Relaxed structures: Ti4BTe2

One point defect at a time was put into Ti4BTe2: Te vacancy; Ti-on-Te antisite; B interstitial. The perfect cell has 28 atoms. Its lattice was held, and the atoms relaxed.

Ti4BTe2 (I4/m), relaxed in r2SCAN:
{"group": "I4/m", "cell": {"a": 10.138, "c": 4.782}, "sites": [["B", "4e", 0, 0, 0.3034], ["Te", "8h", 0.1454, 0.6458, 0.5], ["Ti", "8h", 0.0721, 0.8181, 0], ["Ti", "8h", 0.081, 0.1925, 0.5]]}

Ti4BTe2 (I4/m), relaxed in PBEsol:
{"group": "I4/m", "cell": {"a": 9.986, "c": 4.723}, "sites": [["B", "4e", 0, 0, 0.3], ["Te", "8h", 0.1429, 0.6433, 0.5], ["Ti", "8h", 0.074, 0.8155, 0], ["Ti", "8h", 0.0827, 0.1944, 0.5]]}

A neutral Te vacancy in Ti4BTe2 (I4/m), 28-atom cell, relaxed in r2SCAN:
27
Lattice="-5.069 -5.069 -2.3909 5.069 -5.069 -2.3909 0 0 9.5636" pbc="T T T"
B -0.002 -10.122 -3.3
Te -1.525 -6.625 -2.479
Ti 0.872 -8.198 -2.39
Ti 3.231 -5.781 -2.381
B -0.001 -10.116 -1.472
Ti -0.715 -8.344 0.007
Te 1.386 -6.48 -0.043
Ti -3.073 -5.776 0.011
Ti 3.106 -4.285 -0.018
Te -1.369 -3.61 -0.049
Ti 0.696 -1.735 0.012
Ti 0.864 -8.183 2.384
Ti 3.202 -5.797 2.386
Ti -3.185 -4.316 2.395
Te 1.474 -3.51 2.402
Ti -0.916 -1.904 2.408
Te -1.519 -6.614 2.477
B -5.056 -5.058 3.862
Ti -0.718 -8.383 4.77
Te 1.479 -6.511 4.82
Ti -3.216 -6.101 4.777
Ti 3.118 -4.283 4.8
Te -1.443 -3.63 4.816
Ti 0.689 -1.736 4.77
B -5.057 -5.061 5.695
Ti -3.191 -4.325 7.167
Ti -0.719 -1.97 7.163

A neutral Te vacancy in Ti4BTe2 (I4/m), 28-atom cell, relaxed in PBEsol:
27
Lattice="-4.9931 -4.9931 -2.3617 4.9931 -4.9931 -2.3617 0 0 9.4467" pbc="T T T"
B -0.007 -9.972 -3.273
Ti 0.859 -8.048 -2.356
Te -1.46 -6.47 -2.418
Ti 3.162 -5.696 -2.355
B -0.004 -9.969 -1.431
Ti -0.728 -8.165 0.008
Te 1.369 -6.358 -0.033
Ti -3.018 -5.739 0.009
Ti 3.049 -4.176 -0.01
Te -1.35 -3.577 -0.041
Ti 0.714 -1.756 0.018
Ti 0.853 -8.041 2.355
Te -1.464 -6.474 2.413
Ti 3.141 -5.733 2.359
Ti -3.129 -4.236 2.364
Te 1.432 -3.507 2.369
Ti -0.887 -1.918 2.376
B -4.982 -4.989 3.79
Ti -0.741 -8.219 4.711
Ti -3.136 -6.006 4.718
Ti 3.054 -4.198 4.735
Ti 0.704 -1.772 4.706
Te 1.425 -6.399 4.754
Te -1.404 -3.616 4.755
B -4.985 -4.991 5.639
Ti -3.136 -4.247 7.081
Ti -0.744 -1.958 7.073

A neutral Ti-on-Te antisite in Ti4BTe2 (I4/m), 28-atom cell, relaxed in r2SCAN:
28
Lattice="-5.069 -5.069 -2.3909 5.069 -5.069 -2.3909 0 0 9.5636" pbc="T T T"
B 0.017 -10.089 -3.293
Ti 0.872 -8.123 -2.38
Te -1.44 -6.491 -2.441
Ti 3.245 -5.78 -2.374
B 0.007 -10.09 -1.457
Te 1.477 -6.404 -0.072
Ti -0.687 -8.257 0.02
Ti -3.074 -5.798 0.016
Ti 3.125 -4.147 -0.045
Te -1.382 -3.584 -0.04
Ti 0.746 -1.776 0.015
Ti 0.848 -8.165 2.386
Te -1.465 -6.534 2.435
Ti 3.231 -5.754 2.373
Ti -3.22 -4.318 2.408
Te 1.516 -3.512 2.39
Ti -0.835 -1.915 2.42
B -5.049 -5.06 3.849
Ti -0.724 -8.34 4.762
Te 1.485 -6.449 4.845
Ti -3.23 -6.233 4.776
Ti 3.108 -4.209 4.826
Te -1.466 -3.585 4.782
Ti 0.717 -1.815 4.77
B -5.041 -5.06 5.69
Ti -0.758 -1.984 7.146
Ti -3.2 -4.316 7.161
Ti 1.038 -4.279 7.196

A neutral Ti-on-Te antisite in Ti4BTe2 (I4/m), 28-atom cell, relaxed in PBEsol:
28
Lattice="-4.9931 -4.9931 -2.3617 4.9931 -4.9931 -2.3617 0 0 9.4467" pbc="T T T"
B 0.019 -9.942 -3.268
Ti 0.868 -7.987 -2.352
Te -1.395 -6.375 -2.391
Ti 3.177 -5.701 -2.349
B 0.009 -9.945 -1.424
Te 1.432 -6.299 -0.054
Ti -0.701 -8.115 0.018
Ti -3.014 -5.741 0.014
Ti 3.063 -4.08 -0.042
Te -1.344 -3.554 -0.037
Ti 0.758 -1.774 0.009
Ti 3.158 -5.7 2.345
Ti 0.856 -8.022 2.355
Te -1.42 -6.411 2.391
Ti -3.148 -4.229 2.372
Te 1.468 -3.497 2.359
Ti -0.832 -1.913 2.385
B -4.974 -4.978 3.784
Ti -0.744 -8.194 4.707
Ti -3.149 -6.104 4.718
Te -1.41 -3.582 4.733
Ti 0.728 -1.814 4.716
Te 1.433 -6.342 4.773
Ti 3.046 -4.133 4.764
B -4.964 -4.975 5.635
Ti -3.126 -4.231 7.078
Ti 0.984 -4.193 7.101
Ti -0.766 -1.958 7.063

A neutral B interstitial in Ti4BTe2 (I4/m), 28-atom cell, relaxed in r2SCAN:
29
Lattice="-5.069 -5.069 -2.3909 5.069 -5.069 -2.3909 0 0 9.5636" pbc="T T T"
Ti 3.317 -5.839 -2.484
Ti 0.906 -8.196 -2.41
Te -1.365 -6.582 -2.426
B -4.91 -5.098 -1.099
Ti -0.691 -8.307 -0.089
Ti 3.229 -4.303 -0.117
Te 1.537 -6.579 -0.034
Ti -3 -5.953 0.019
Te -1.38 -3.619 0.032
Ti 0.918 -2.019 0.003
B -4.972 -5.098 0.852
Ti 3.256 -5.866 2.253
Te 1.514 -3.642 2.281
Ti -0.741 -1.963 2.312
Ti 0.84 -8.303 2.411
Te -1.422 -6.577 2.36
Ti -3.186 -4.365 2.401
B 5.022 -5.098 3.654
Ti 2.978 -4.21 4.575
Ti -0.708 -8.286 4.707
Te 1.519 -6.575 4.736
Te -1.426 -3.632 4.712
Ti 0.784 -1.888 4.711
Ti -3.188 -5.847 4.83
B 4.725 -5.081 5.342
B -4.608 -5.037 6.736
Te 1.539 -3.603 7.096
Ti -0.774 -2.056 7.076
Ti -2.813 -4.217 7.287

A neutral B interstitial in Ti4BTe2 (I4/m), 28-atom cell, relaxed in PBEsol:
29
Lattice="-4.9931 -4.9931 -2.3617 4.9931 -4.9931 -2.3617 0 0 9.4467" pbc="T T T"
Ti 3.248 -5.767 -2.454
Ti 0.914 -8.054 -2.377
Te -1.321 -6.46 -2.402
B -4.851 -5.017 -1.068
Ti -0.701 -8.163 -0.088
Ti 3.153 -4.221 -0.106
Te 1.485 -6.458 -0.031
Ti -2.939 -5.873 0.018
Te -1.333 -3.595 0.039
Ti 0.913 -1.999 -0.009
B -4.904 -5.019 0.865
Ti 3.177 -5.796 2.232
Te -1.376 -6.459 2.338
Te 1.465 -3.607 2.252
Ti -0.75 -1.953 2.286
Ti 0.844 -8.161 2.378
Ti -3.109 -4.283 2.365
B 4.959 -5.024 3.589
Ti 2.923 -4.138 4.528
Te -1.377 -3.602 4.641
Ti -0.719 -8.136 4.654
Te 1.471 -6.451 4.675
Ti 0.791 -1.881 4.651
Ti -3.111 -5.779 4.762
B 4.671 -5.024 5.273
B -4.541 -4.946 6.672
Te 1.49 -3.58 7.007
Ti -0.779 -2.046 6.98
Ti -2.745 -4.134 7.183
